Relaxed structures from a DFT study of an O vacancy near the interface of amorphous Al2O3 on amorphous SiO2

They can include metastable forms and reference structures, such as a clean host or a free molecule. Learned potentials proposed many of the starting structures, and made any amorphous part.

A periodic cell (Al52O147Si35, charge +2), relaxed in r2SCAN:
234
Lattice="11 0 0 0 11 0 0 0 24.3453" pbc="T T T"
Al 5.342 0.978 0.133
Si 9.146 5.127 0.108
O 2.844 6.385 0.132
Al 2.688 8.261 0.144
Al 2.506 2.88 0.195
Si 7.311 7.454 0.154
O 7.771 4.405 0.341
O 1.114 1.837 0.393
Al 6.093 4.744 0.403
O 4.069 2.137 0.532
O 2.508 10.119 0.501
Al 0.998 0.081 0.71
O 4.433 8.622 0.655
Al 10.582 2.745 0.792
O 6.365 6.462 1.049
O 9.386 1.592 1.121
O 8.248 8.355 1.147
Al 10.032 7.777 1.198
O 9.675 6.017 1.408
O 1.959 7.936 1.723
Al 3.915 9.995 1.709
O 5.169 0.209 1.759
O 2.72 3.786 1.769
O 5.653 4.048 1.95
Al 2.43 6.22 1.952
Al 4.258 2.995 2.168
O 10.97 3.519 2.323
O 0.743 10.792 2.459
Al 8.546 1.264 2.555
O 10.611 8.487 2.612
O 7.535 10.825 2.744
Al 7.511 9.083 2.818
Al 10.317 5.124 2.874
O 1.178 5.519 2.912
Al 5.522 6.708 2.881
O 5.942 8.369 2.914
Al 1.34 9.114 2.927
O 3.769 6.356 3.139
O 7.129 2.233 3.174
Al 1.526 3.684 3.213
Al 7.058 4.032 3.217
O 3.114 9.838 3.231
Al 5.959 0.847 3.295
O 8.734 4.418 3.47
O 4.486 2.058 3.632
Al 0.399 0.815 3.878
O 9.69 1.336 3.902
O 1.696 1.988 3.867
O 6.318 5.521 3.961
O 8.469 8.38 4.069
O 10.168 6.221 4.231
O 2.767 4.08 4.442
Al 10.252 7.944 4.355
O 1.038 8.471 4.546
O 5.572 10.793 4.673
Al 3.06 5.751 4.84
Al 3.896 10.239 4.765
Al 3.193 2.34 4.995
O 10.837 3.408 5.321
Al 9.179 5.152 5.286
Al 9.451 2.34 5.354
O 0.294 10.853 5.412
O 3.017 0.524 5.593
O 3.583 8.743 5.654
Al 6.247 5.926 5.8
Al 7.928 8.184 5.79
O 8.315 3.604 5.864
O 4.441 5.713 5.852
O 8.021 6.348 5.91
Al 1.891 8.278 6.042
O 8.005 10.014 6.083
O 2.013 6.542 6.187
O 6.149 7.71 6.185
O 9.873 8.304 6.172
Al 6.533 10.993 6.241
Al 9.725 10.408 6.418
Al 1.616 0.13 6.585
O 6.587 1.641 6.571
O 9.547 1.225 6.679
O 3.562 2.947 6.673
O 10.284 5.472 6.7
Al 4.753 8.462 6.941
Al 0.022 3.94 6.98
O 6.135 4.567 7.02
Al 7.153 3.14 7.116
Al 4.37 4.526 7.29
O 5.594 9.97 7.252
O 1.698 9.508 7.366
Al 9.838 6.891 7.634
O 1.282 1.454 7.669
O 1.582 4.207 7.659
Al 1.87 5.905 7.973
O 10.126 10.481 8.158
Al 10.531 1.31 8.32
Al 2.55 2.781 8.253
O 10.129 3.111 8.301
O 3.603 5.854 8.354
O 0.459 6.961 8.472
O 8.757 8.115 8.484
O 3.995 8.739 8.546
O 8.728 5.694 8.746
O 7.4 3.276 8.92
O 4.279 3.573 8.96
Al 2.436 9.393 9.042
Al 5.705 9.614 9.01
Al 8.929 9.71 9.201
Al 9.011 4.039 9.326
O 7.321 10.405 9.292
Al 7.756 7.001 9.414
O 6.226 7.916 9.603
O 5.05 0.121 9.717
Al 5.867 3.637 9.808
O 1.926 2.716 9.931
O 2.43 10.875 9.976
Al 3.75 5.317 10.145
O 1.753 5.458 10.088
O 10.834 1.036 10.155
Al 0.663 6.891 10.265
O 1.892 8.209 10.311
O 5.637 5.278 10.376
Al 6.67 0.653 10.507
Al 1.577 1.237 10.835
O 9.516 9.859 10.81
O 8.298 1.226 10.911
O 9.838 4.141 10.863
O 5.919 2.401 11.083
O 7.777 6.753 11.147
O 4.003 6.852 11.119
Al 4.034 10.844 11.13
Si 9.652 0.406 11.183
Al 1.495 3.959 11.242
Al 5.859 6.971 11.207
O 10.303 7.268 11.208
Si 2.945 7.982 11.617
O 3.308 4.162 11.656
O 3.714 9.317 11.851
O 5.816 10.933 11.944
O 3.058 0.948 12.119
O 0.94 2.374 12.198
O 7.615 3.972 12.151
Si 9.04 7.065 12.177
Si 9.195 4.271 12.355
O 0.9 5.001 12.54
Si 6.449 2.977 12.569
O 10.207 0.593 12.69
O 2 7.403 12.771
O 5.985 7.796 12.752
O 9.262 5.721 13.04
O 8.548 8.193 13.226
Si 10.777 1.984 13.306
O 5.325 3.905 13.28
Si 3.714 4.048 13.253
O 9.722 3.173 13.385
Si 6.117 0.267 13.501
O 6.875 1.718 13.497
Si 1.634 6.002 13.54
Si 3.261 1.125 13.748
Si 7.025 8.415 13.802
O 3.139 2.719 14
O 3.061 5.324 14.017
O 6.914 10.029 14.119
O 4.685 0.523 14.202
O 2.195 0.277 14.606
O 0.653 6.42 14.739
O 0.114 1.706 14.854
O 6.8 7.726 15.261
Si 1.071 0.716 15.683
Si 10.986 6.531 16.182
O 0.344 10.434 16.319
O 9.784 5.458 16.424
O 10.389 8.017 16.471
O 1.733 1.569 16.875
Si 6.745 7.853 16.857
O 1.173 6.233 17.234
O 6.995 9.428 17.267
Si 10.655 9.368 17.313
O 7.732 6.73 17.481
O 5.327 7.348 17.485
O 8.031 1.191 17.572
Si 8.725 5.48 17.649
O 8.026 3.995 17.803
O 9.349 9.994 18.005
Si 7.863 10.592 18.028
O 3.006 8.217 18.133
O 1.428 3.814 18.18
Si 1.699 2.243 18.314
Si 1.793 5.361 18.414
Si 7.893 2.538 18.524
O 3.389 5.682 18.517
Si 4.139 7.134 18.507
O 0.554 8.992 18.611
O 9.536 5.889 19.004
O 3.13 2.056 19.062
Si 2.051 9.023 19.135
O 2.614 10.513 19.179
O 0.599 1.482 19.278
O 6.451 2.285 19.266
O 7.172 10.743 19.508
O 9.002 2.545 19.744
O 1.054 5.787 19.812
Si 3.223 0.749 20.002
O 4.56 7.444 20.099
Si 6.262 0.927 20.154
O 4.74 0.43 20.333
Si 10.51 5.823 20.261
O 2.158 8.352 20.641
Si 0.618 1.082 20.86
Si 9.544 3.083 21.174
O 10.028 4.599 21.163
Si 3.423 7.556 21.239
O 2.203 0.953 21.284
O 10.328 7.041 21.337
O 10.806 10.739 21.31
O 6.66 1.208 21.667
O 10.848 2.249 21.666
O 3.11 6.123 21.887
O 8.391 3.012 22.311
O 9.172 9.031 22.527
Si 9.855 7.611 22.721
O 3.805 8.427 22.651
Si 9.946 10.477 22.678
Si 7.66 1.662 22.824
O 8.772 0.514 22.939
O 2.437 4.018 23.287
Si 3.351 5.317 23.262
O 6.456 8.236 23.39
O 5.162 10.616 23.424
O 8.555 6.599 23.549
Si 5.063 9.058 23.53
O 4.897 4.965 23.557
O 10.861 7.611 23.979
O 10.902 10.368 23.958
O 6.762 1.872 24.145
O 10.311 4.141 24.067

A periodic cell (Al52O147Si35, charge +1, net moment 1 μB), relaxed in r2SCAN:
234
Lattice="11 0 0 0 11 0 0 0 24.3453" pbc="T T T"
O 2.968 6.307 0.063
Al 2.531 2.926 0.211
Si 7.12 7.211 0.226
Al 5.222 0.97 0.271
Al 2.562 8.064 0.35
Al 6.085 3.958 0.412
Si 8.973 5.011 0.396
O 1.146 1.855 0.471
O 4.272 8.702 0.541
O 1.862 9.636 0.637
Al 0.82 0.058 0.699
O 3.962 2.069 0.781
Al 10.633 2.727 0.937
Al 9.921 7.748 1.046
O 9.468 1.532 1.237
O 7.749 4.216 1.159
O 6.123 6.404 1.18
O 8.12 8.187 1.171
O 9.783 5.984 1.489
O 2.72 4.047 1.622
O 5.355 0.072 1.8
O 1.861 7.486 1.851
Al 2.481 5.825 1.98
O 5.527 3.881 2.092
Al 4.618 9.497 2.089
O 0.07 3.573 2.449
O 10.535 8.521 2.45
Al 4.003 3.136 2.535
O 0.715 10.804 2.491
Al 8.615 1.196 2.647
Al 1.371 9.064 2.623
Al 7.565 9.027 2.731
Al 5.527 6.591 2.815
O 5.853 8.42 2.823
O 7.636 10.757 2.82
Al 7.2 4.04 2.987
Al 10.379 5.16 2.977
O 3.827 6.256 3.122
O 3.248 9.702 3.139
O 7.218 2.203 3.203
Al 6.007 0.855 3.325
O 1.386 5.391 3.462
O 4.498 1.852 3.689
O 8.847 4.355 3.654
Al 1.26 3.553 3.815
O 6.451 5.534 3.91
Al 0.426 0.662 3.955
O 9.77 1.322 3.976
O 1.704 1.845 4.079
O 8.416 8.343 4.056
O 3.069 3.822 4.229
O 10.134 6.314 4.241
Al 10.258 8.034 4.233
O 1.033 8.543 4.38
Al 2.977 5.65 4.67
Al 3.897 10.178 4.721
O 5.602 10.702 4.657
Al 3.314 2.148 5.059
O 0.044 3.409 5.297
Al 9.129 5.24 5.295
Al 9.533 2.381 5.356
O 0.315 10.775 5.498
O 3.564 8.709 5.631
O 3.083 0.407 5.678
O 4.374 5.612 5.744
Al 6.199 5.908 5.717
Al 7.914 8.19 5.774
Al 1.847 8.265 5.898
O 8.505 3.636 6.037
O 7.992 6.378 5.991
O 1.99 6.529 6.1
O 6.088 7.7 6.089
O 9.897 8.334 6.135
O 8.024 10.009 6.098
Al 6.543 10.974 6.215
Al 9.746 10.386 6.439
O 6.631 1.639 6.5
Al 1.645 0.067 6.64
O 9.622 1.244 6.676
O 3.555 2.9 6.681
O 10.323 5.498 6.651
O 6.128 4.538 6.941
Al 4.733 8.461 6.916
Al 0.025 3.973 7.002
Al 7.181 3.138 7.088
Al 4.361 4.513 7.225
O 5.62 9.948 7.24
O 1.7 9.424 7.355
O 1.608 4.219 7.637
Al 9.865 6.918 7.588
O 1.317 1.424 7.691
Al 1.9 5.942 7.843
O 10.126 10.489 8.18
Al 10.559 1.309 8.32
Al 2.553 2.777 8.258
O 10.182 3.12 8.322
O 3.614 5.873 8.296
O 0.487 6.934 8.441
O 8.784 8.12 8.473
O 4.018 8.743 8.545
O 8.757 5.691 8.713
O 7.402 3.279 8.896
O 4.276 3.6 8.941
Al 2.441 9.356 9.024
Al 5.71 9.608 8.994
Al 8.931 9.709 9.21
Al 9.018 4.041 9.309
O 7.323 10.403 9.293
Al 7.777 6.991 9.379
O 6.251 7.912 9.583
O 5.052 0.129 9.693
Al 5.87 3.647 9.784
O 1.945 2.707 9.935
O 2.425 10.85 9.96
Al 3.755 5.324 10.105
O 1.793 5.435 10.108
O 10.84 1.039 10.161
Al 0.7 6.853 10.226
O 5.654 5.287 10.343
O 1.914 8.181 10.299
Al 6.668 0.661 10.491
Al 1.582 1.225 10.831
O 9.515 9.866 10.819
O 8.297 1.234 10.899
O 9.824 4.145 10.853
O 5.922 2.422 11.069
O 7.806 6.747 11.113
O 4.033 6.846 11.107
Al 4.031 10.836 11.104
Si 9.651 0.415 11.184
Al 5.889 6.971 11.192
O 10.338 7.253 11.158
Al 1.53 3.956 11.257
Si 2.965 7.967 11.605
O 3.333 4.155 11.663
O 3.736 9.304 11.828
O 5.804 10.952 11.921
O 3.049 0.927 12.108
Si 9.077 7.072 12.131
O 0.948 2.375 12.195
O 7.612 3.994 12.156
Si 9.194 4.284 12.347
Si 6.443 2.998 12.559
O 0.91 4.994 12.553
O 10.199 0.61 12.691
O 6.043 7.8 12.74
O 2.031 7.395 12.768
O 9.28 5.74 13.018
O 8.609 8.233 13.149
Si 10.781 1.999 13.303
O 5.331 3.924 13.289
Si 3.719 4.048 13.262
O 9.723 3.187 13.375
Si 6.114 0.279 13.477
O 6.858 1.734 13.482
Si 1.635 6.008 13.551
Si 3.255 1.107 13.74
Si 7.101 8.449 13.762
O 3.156 2.703 13.99
O 3.054 5.313 14.034
O 6.96 10.062 14.059
O 4.68 0.496 14.187
O 2.177 0.27 14.593
O 0.652 6.471 14.732
O 0.122 1.729 14.848
O 6.967 7.806 15.242
Si 1.058 0.718 15.681
Si 10.937 6.621 16.158
O 0.297 10.46 16.315
O 9.734 5.541 16.354
O 10.305 8.097 16.435
Si 6.809 7.963 16.832
O 1.735 1.534 16.877
O 1.099 6.399 17.251
O 5.328 7.483 17.283
Si 10.643 9.397 17.342
O 7.059 9.534 17.287
O 7.726 6.821 17.525
Si 8.73 5.567 17.634
O 8.13 1.285 17.672
O 1.646 3.93 17.835
O 8.019 4.087 17.786
O 3.132 8.498 18.077
O 9.385 10.053 18.11
Si 7.906 10.685 18.11
Si 1.74 2.385 18.223
Si 1.819 5.452 18.315
O 3.382 5.888 18.37
Si 4.187 7.307 18.372
Si 7.87 2.661 18.564
O 0.598 8.941 18.563
O 9.629 5.96 18.917
O 3.137 2.099 18.992
O 6.369 2.367 19.166
Si 2.073 9.054 19.158
O 0.565 1.902 19.261
O 2.382 10.599 19.413
O 7.131 10.869 19.553
O 1.079 5.597 19.764
O 8.863 2.789 19.872
O 4.728 7.481 19.925
Si 3.126 0.871 20.043
Si 6.155 1.053 20.113
Si 10.571 5.993 20.214
O 4.654 0.487 20.292
O 2.291 8.175 20.525
Si 0.551 1.494 20.846
O 10.625 7.38 21.047
Si 3.655 7.54 21.137
O 10.659 0.189 21.187
O 9.848 4.959 21.229
O 2.13 1.299 21.286
Si 9.425 3.422 21.266
O 6.454 1.518 21.619
O 10.79 2.651 21.686
O 3.507 6.104 21.857
O 9.177 9.329 22.143
Si 9.712 7.81 22.337
O 4.055 8.583 22.341
O 8.233 3.287 22.392
Si 9.806 10.763 22.52
Si 7.481 1.902 22.761
O 8.547 0.731 22.889
O 2.602 3.964 23.197
Si 3.568 5.246 23.236
O 6.414 8.185 23.499
Si 5.074 9.099 23.466
O 5.271 10.674 23.475
O 5.065 4.745 23.618
O 10.532 7.717 23.774
O 10.716 10.689 23.809
O 8.109 6.103 23.876
O 6.496 2.198 24.107
O 10.09 4.018 24.228

A periodic cell (Al52O147Si35, charge +1, net moment 1 μB), relaxed in r2SCAN:
234
Lattice="11 0 0 0 11 0 0 0 24.3453" pbc="T T T"
Al 2.426 8.394 0.003
Al 5.363 0.998 0.134
Al 2.527 2.892 0.161
Si 9.131 5.152 0.193
O 2.902 6.285 0.226
Si 7.308 7.485 0.221
O 1.09 1.896 0.365
Al 6.102 4.742 0.439
O 4.282 8.664 0.399
O 4.102 2.162 0.518
O 7.79 4.391 0.534
O 2.465 10.3 0.585
Al 0.939 0.159 0.753
Al 10.589 2.798 0.811
O 9.425 1.61 1.15
O 6.348 6.473 1.079
Al 10.042 7.789 1.24
O 8.274 8.344 1.224
O 9.677 6.034 1.486
Al 3.899 9.982 1.617
O 5.18 0.196 1.747
O 1.922 8.004 1.694
O 2.701 3.708 1.779
Al 2.438 6.32 1.944
O 5.619 4.074 1.987
Al 4.253 2.977 2.162
O 10.972 3.549 2.361
O 0.692 10.848 2.509
Al 8.551 1.289 2.566
O 10.605 8.529 2.644
O 5.922 8.411 2.849
Al 7.511 9.103 2.817
O 7.548 10.845 2.759
Al 10.348 5.15 2.924
O 1.223 5.548 2.933
Al 5.517 6.738 2.856
Al 1.345 9.178 2.917
O 7.125 2.26 3.16
Al 1.559 3.703 3.199
Al 7.072 4.069 3.186
O 3.767 6.42 3.161
O 3.137 9.844 3.194
Al 5.96 0.849 3.272
O 8.746 4.441 3.54
O 4.481 2.042 3.633
Al 0.374 0.863 3.917
O 9.66 1.366 3.944
O 1.68 2.02 3.918
O 6.333 5.567 3.956
O 8.451 8.396 4.088
O 10.191 6.252 4.275
O 2.8 4.093 4.439
Al 10.256 7.982 4.364
O 1.041 8.533 4.55
Al 3.898 10.263 4.72
O 5.582 10.806 4.674
Al 3.069 5.776 4.803
Al 3.196 2.354 4.995
Al 9.173 5.176 5.307
Al 9.429 2.365 5.392
O 10.828 3.408 5.365
O 0.278 10.892 5.449
O 3.024 0.533 5.594
O 3.592 8.781 5.646
Al 6.241 5.951 5.793
Al 7.925 8.209 5.8
O 8.317 3.635 5.925
O 4.433 5.735 5.851
O 8.021 6.374 5.944
Al 1.906 8.313 6.025
O 8.004 10.037 6.104
Al 6.528 0.018 6.237
O 2.016 6.573 6.165
O 6.145 7.737 6.182
O 9.872 8.331 6.189
Al 9.721 10.433 6.438
Al 1.624 0.153 6.59
O 6.573 1.663 6.591
O 9.525 1.246 6.72
O 3.556 2.964 6.686
O 10.289 5.491 6.721
Al 4.756 8.503 6.931
Al 0.01 3.953 7.008
O 6.123 4.597 7.034
Al 7.131 3.165 7.135
Al 4.359 4.553 7.286
O 5.607 9.997 7.268
O 1.705 9.526 7.369
Al 9.836 6.917 7.632
O 1.284 1.467 7.69
O 1.576 4.23 7.675
Al 1.867 5.938 7.917
O 10.128 10.493 8.18
Al 10.527 1.325 8.335
Al 2.543 2.802 8.26
O 10.132 3.127 8.338
O 3.584 5.878 8.356
O 0.467 6.976 8.469
O 8.756 8.131 8.501
O 4 8.759 8.546
O 8.719 5.707 8.749
O 7.381 3.292 8.941
O 4.264 3.603 8.978
Al 2.437 9.404 9.04
Al 5.704 9.628 9.019
Al 8.928 9.725 9.216
Al 8.993 4.056 9.335
O 7.318 10.413 9.322
Al 7.748 7.013 9.414
O 6.221 7.928 9.618
O 5.045 0.131 9.737
Al 5.851 3.65 9.83
O 1.926 2.725 9.944
O 2.425 10.879 9.991
Al 3.734 5.332 10.147
O 1.756 5.462 10.124
O 10.828 1.05 10.173
Al 0.676 6.894 10.256
O 1.898 8.219 10.313
O 5.627 5.29 10.395
Al 6.662 0.662 10.529
Al 1.572 1.245 10.843
O 9.517 9.873 10.825
O 8.288 1.238 10.934
O 9.792 4.151 10.882
O 5.908 2.417 11.11
O 7.778 6.758 11.145
O 4.003 6.865 11.132
Al 4.024 10.847 11.145
Si 9.645 0.42 11.199
Al 5.86 6.978 11.221
O 10.312 7.268 11.192
Al 1.499 3.965 11.258
Si 2.938 7.988 11.626
O 3.303 4.166 11.683
O 3.703 9.323 11.879
O 5.805 10.939 11.964
O 3.05 0.956 12.13
O 0.932 2.38 12.208
O 7.587 3.992 12.214
Si 9.049 7.081 12.162
Si 9.171 4.288 12.378
Si 6.424 2.986 12.604
O 0.877 4.99 12.555
O 10.193 0.609 12.707
O 1.987 7.397 12.769
O 6.004 7.795 12.773
O 9.253 5.747 13.046
O 8.573 8.24 13.181
Si 10.768 2 13.318
O 5.297 3.903 13.323
Si 3.687 4.049 13.284
O 9.715 3.192 13.402
Si 6.098 0.266 13.523
O 6.849 1.72 13.524
Si 1.6 6.005 13.548
Si 3.238 1.12 13.762
Si 7.063 8.423 13.802
O 3.113 2.712 14.022
O 3.021 5.321 14.045
O 6.901 10.03 14.137
O 4.661 0.515 14.219
O 2.16 0.261 14.597
O 0.591 6.446 14.712
O 0.104 1.72 14.864
O 6.949 7.708 15.254
Si 1.04 0.699 15.683
Si 10.911 6.508 16.157
O 0.28 10.428 16.301
O 9.673 5.473 16.371
O 10.374 8.002 16.497
Si 6.734 7.796 16.843
O 1.721 1.532 16.874
O 1.073 6.099 17.182
O 5.257 7.239 17.233
O 6.963 9.362 17.318
Si 10.656 9.353 17.336
O 8.037 1.127 17.579
O 7.667 6.68 17.562
Si 8.696 5.447 17.666
O 8.043 3.941 17.807
O 2.962 8.075 17.968
O 9.335 9.929 18.047
Si 7.849 10.533 18.063
Si 1.642 2.155 18.339
O 1.287 3.716 18.251
O 3.334 5.511 18.275
Si 4.094 6.963 18.29
Si 1.73 5.262 18.363
Si 7.905 2.482 18.527
O 0.613 9.017 18.596
O 9.559 5.841 18.99
Si 2.147 8.952 19.038
O 2.779 10.426 19.022
O 3.076 2.006 19.08
O 6.45 2.254 19.239
O 0.568 1.305 19.255
O 7.173 10.72 19.541
O 9.003 2.477 19.755
O 1.08 5.796 19.772
O 4.596 7.167 19.834
Si 3.237 0.653 19.955
Si 6.269 0.923 20.17
Si 10.541 5.781 20.253
O 4.753 0.44 20.35
O 2.33 8.296 20.52
Si 0.608 0.935 20.849
O 10.131 4.505 21.109
Si 3.643 7.532 21.097
O 2.191 0.753 21.221
Si 9.597 3.012 21.17
O 10.286 6.959 21.361
O 10.773 10.636 21.355
O 10.889 2.149 21.637
O 6.685 1.275 21.659
O 3.262 6.224 21.955
O 4.455 8.557 22.045
O 8.476 2.986 22.343
O 9.16 8.972 22.56
Si 9.833 7.549 22.748
Si 9.921 10.418 22.735
Si 7.683 1.66 22.842
O 8.74 0.461 22.951
O 2.521 4.022 23.24
Si 3.42 5.348 23.301
Si 5.11 9.121 23.376
O 5.181 10.695 23.392
O 4.976 4.946 23.543
O 6.562 8.384 23.516
O 8.506 6.559 23.611
O 10.804 7.542 24.018
O 10.843 10.355 24.044
O 10.294 4.19 24.095
O 6.796 1.895 24.164

A periodic cell (Al52O147Si35, charge +1, net moment 1 μB), relaxed in r2SCAN:
234
Lattice="11 0 0 0 11 0 0 0 24.3453" pbc="T T T"
Al 5.254 0.982 0.192
Al 2.493 2.958 0.212
O 2.701 6.31 0.168
Si 7.231 7.452 0.212
Al 2.197 8.17 0.231
Si 8.979 5.147 0.344
O 4.106 8.55 0.341
O 1.102 1.93 0.453
Al 6.015 4.818 0.545
O 4.021 2.184 0.638
O 2.252 10.033 0.63
Al 0.883 0.175 0.774
Al 10.546 2.792 0.842
O 7.7 4.399 1.052
O 6.197 6.535 1.125
O 9.444 1.54 1.154
Al 10.008 7.813 1.182
O 8.228 8.336 1.192
O 9.78 6.063 1.483
Al 3.841 9.856 1.614
O 5.081 0.118 1.754
O 2.646 3.924 1.781
O 1.944 7.804 1.921
O 5.481 4.135 2.05
Al 2.432 6.072 2.011
Al 4.148 3.062 2.275
O 10.971 3.594 2.351
O 0.65 10.837 2.514
Al 8.515 1.278 2.553
O 10.565 8.558 2.597
O 7.491 10.853 2.726
O 5.828 8.456 2.829
Al 7.441 9.112 2.784
Al 5.492 6.752 2.881
Al 1.317 9.146 2.926
Al 7.159 4.116 2.981
Al 10.359 5.184 2.979
O 7.094 2.282 3.068
Al 5.917 0.855 3.238
O 1.231 5.506 3.195
O 3.781 6.322 3.171
O 3.08 9.834 3.192
Al 1.474 3.663 3.336
O 4.453 2.001 3.636
O 8.798 4.407 3.604
Al 0.346 0.842 3.921
O 9.636 1.372 3.93
O 1.69 1.963 3.881
O 6.422 5.613 3.913
O 8.385 8.434 4.068
O 10.095 6.328 4.263
Al 10.194 8.045 4.339
O 2.864 4.006 4.427
O 0.972 8.554 4.562
Al 3.879 10.249 4.7
O 5.558 10.814 4.658
Al 3.027 5.723 4.788
Al 3.216 2.295 5.019
O 10.927 3.362 5.33
Al 9.115 5.232 5.306
Al 9.452 2.398 5.367
O 0.258 10.898 5.454
O 3.011 0.507 5.602
O 3.558 8.775 5.63
O 4.42 5.695 5.814
Al 6.225 5.951 5.754
Al 7.885 8.243 5.79
O 8.39 3.664 5.985
O 7.999 6.415 5.999
Al 1.874 8.294 6.008
O 6.098 7.749 6.121
O 7.975 10.068 6.097
Al 6.499 0.042 6.218
O 2.008 6.556 6.15
O 9.825 8.37 6.171
Al 9.693 10.453 6.434
Al 1.605 0.131 6.596
O 6.567 1.689 6.562
O 9.524 1.272 6.703
O 3.568 2.933 6.698
O 10.3 5.501 6.671
Al 4.731 8.513 6.909
Al 0.017 3.962 6.972
O 6.131 4.603 7.01
Al 7.147 3.177 7.124
Al 4.368 4.543 7.27
O 5.594 10.002 7.251
O 1.686 9.502 7.366
O 1.585 4.229 7.647
Al 9.819 6.917 7.602
O 1.285 1.457 7.686
Al 1.873 5.934 7.905
Al 2.54 2.797 8.246
O 10.114 10.514 8.17
Al 10.526 1.34 8.319
O 10.156 3.145 8.325
O 3.594 5.882 8.335
O 0.463 6.969 8.445
O 8.762 8.135 8.5
O 3.997 8.757 8.535
O 8.732 5.713 8.733
O 7.393 3.3 8.931
O 4.277 3.619 8.975
Al 2.43 9.389 9.031
Al 5.706 9.625 9.001
Al 8.932 9.729 9.213
Al 9.008 4.063 9.319
O 7.319 10.412 9.309
Al 7.752 7.013 9.403
O 6.224 7.93 9.614
O 5.049 0.133 9.715
Al 5.865 3.656 9.821
O 1.935 2.73 9.928
O 2.422 10.868 9.972
Al 3.751 5.332 10.128
O 1.764 5.46 10.103
O 10.832 1.061 10.161
Al 0.676 6.887 10.23
O 1.899 8.207 10.313
O 5.643 5.296 10.389
Al 6.667 0.661 10.512
Al 1.58 1.248 10.818
O 9.528 9.882 10.819
O 8.293 1.24 10.92
O 9.795 4.161 10.873
O 5.923 2.417 11.097
O 7.788 6.76 11.134
O 4.01 6.862 11.13
Al 4.027 10.838 11.115
Si 9.654 0.43 11.189
Al 1.513 3.97 11.246
Al 5.869 6.979 11.223
O 10.323 7.269 11.177
Si 2.94 7.982 11.628
O 3.314 4.165 11.671
O 3.704 9.323 11.867
O 5.814 10.928 11.942
O 3.075 0.976 12.081
Si 9.061 7.087 12.146
O 0.946 2.388 12.188
O 7.597 3.993 12.217
Si 9.18 4.298 12.371
O 0.897 5 12.547
Si 6.437 2.978 12.593
O 10.199 0.627 12.699
O 2.006 7.399 12.793
O 6.025 7.776 12.789
O 9.265 5.758 13.038
O 8.594 8.256 13.156
Si 10.786 2.017 13.303
O 5.306 3.887 13.315
Si 3.698 4.035 13.27
O 9.735 3.208 13.396
Si 6.101 0.258 13.502
O 6.857 1.709 13.509
Si 1.625 5.996 13.555
Si 3.243 1.109 13.714
Si 7.093 8.424 13.799
O 3.116 2.697 14.003
O 3.045 5.307 14.04
O 6.907 10.029 14.126
O 4.66 0.505 14.192
O 2.142 0.218 14.482
O 0.147 1.744 14.848
O 0.644 6.394 14.762
O 7.037 7.732 15.267
Si 1.054 0.65 15.602
Si 10.934 6.534 16.186
O 0.24 10.397 16.182
O 10.307 8.013 16.422
O 9.744 5.459 16.457
O 1.806 1.356 16.826
Si 6.825 7.846 16.854
O 5.352 7.271 17.229
O 1.077 6.292 17.296
O 7.012 9.423 17.32
Si 10.636 9.356 17.257
O 8.078 1.199 17.615
O 7.763 6.759 17.612
O 1.51 3.743 17.766
Si 8.784 5.524 17.767
O 3.101 8.219 17.921
O 8.11 4.028 17.95
O 9.378 9.989 18.032
Si 7.892 10.596 18.075
Si 1.743 2.212 18.166
O 3.381 5.608 18.219
Si 1.799 5.245 18.259
Si 4.161 7.04 18.254
O 0.633 8.977 18.473
Si 7.924 2.536 18.589
O 3.149 2.053 18.961
O 9.69 5.996 19.047
Si 2.147 8.983 18.962
O 2.635 10.497 19.081
O 0.604 1.615 19.193
O 6.442 2.295 19.244
O 7.211 10.775 19.556
O 1.14 5.359 19.755
O 4.638 7.194 19.822
Si 3.228 0.739 19.905
O 8.971 2.467 19.856
O 4.738 0.41 20.237
Si 6.246 0.95 20.15
Si 10.658 5.722 20.305
O 2.298 8.215 20.403
Si 0.633 1.209 20.775
Si 3.63 7.525 21.037
O 2.207 0.98 21.172
O 9.853 4.636 21.166
O 10.744 10.909 21.175
Si 9.521 3.085 21.255
O 10.882 6.865 21.44
O 10.933 2.379 21.646
O 6.531 1.313 21.674
O 3.225 6.244 21.936
O 4.304 8.592 22.039
O 8.434 2.878 22.438
O 9.689 8.92 22.394
Si 0.038 8.029 22.504
Si 9.962 10.527 22.563
O 8.567 0.266 22.808
Si 7.593 1.553 22.843
O 2.49 4.024 23.232
Si 3.361 5.364 23.282
Si 4.987 9.095 23.386
O 6.461 8.402 23.541
O 4.977 10.676 23.457
O 4.906 4.997 23.614
O 8.233 6.356 23.825
O 10.884 10.629 23.856
O 6.748 1.776 24.197
O 10.057 4.13 24.154
O 0.239 7.765 24.16
